Relaxed point defects in CuAs (P63/mmc)

Each is one defect in a periodic cell, named by the atoms that it adds and removes. Nearby atoms may have rearranged, and its site needn't be the most stable one. Unless it was free, the lattice is the bulk crystal's, which may come from another functional.

One Cu vacancy (As28Cu27), relaxed in r2SCAN:
55
Lattice="7.6612 6.6348 0 -9.5765 3.3174 0 1.9153 -3.3174 9.9368" pbc="T T T"
Cu -5.799 3.324 0.007
Cu 1.894 3.307 0.002
Cu -0.022 6.681 0.017
As -3.828 2.206 1.222
As 0.018 2.17 1.233
As -5.741 5.536 1.237
As -1.901 5.516 1.244
As 1.923 5.532 1.228
As 5.796 5.532 1.219
As -0.002 8.851 1.295
Cu 0.002 -0.008 2.349
Cu -5.727 3.301 2.491
Cu -1.891 3.327 2.472
Cu 1.898 3.321 2.487
Cu 0.013 6.624 2.515
Cu 3.821 6.628 2.477
Cu -3.854 6.654 2.481
As -5.759 1.111 3.737
As -1.919 1.099 3.667
As 1.897 1.1 3.698
As -3.828 4.429 3.716
As -0.01 4.42 3.74
As 3.814 4.436 3.717
As -1.923 7.747 3.701
Cu -0.004 0.001 4.909
Cu -3.831 0 4.968
Cu -5.75 3.335 4.973
Cu -1.93 3.303 4.961
Cu 1.93 3.332 4.976
Cu 5.75 3.3 4.964
Cu 0.004 6.634 5.028
As 1.923 -1.112 6.236
As -3.814 2.199 6.22
As 0.01 2.215 6.196
As 3.828 2.206 6.221
As -1.897 5.535 6.238
As 5.759 5.524 6.2
As 1.919 5.536 6.27
Cu -0.013 0.011 7.422
Cu 5.727 3.334 7.445
Cu -3.821 0.007 7.46
Cu 3.854 -0.02 7.456
Cu -1.898 3.314 7.45
Cu 1.891 3.308 7.465
Cu -0.002 6.643 7.587
As 0.002 -2.216 8.642
As -5.796 1.103 8.718
As -1.923 1.103 8.709
As 1.901 1.118 8.693
As 5.741 1.099 8.7
As 3.828 4.428 8.715
As -0.018 4.465 8.703
Cu 0.022 -0.046 9.92
Cu -1.894 3.328 9.935
Cu 5.799 3.31 9.93
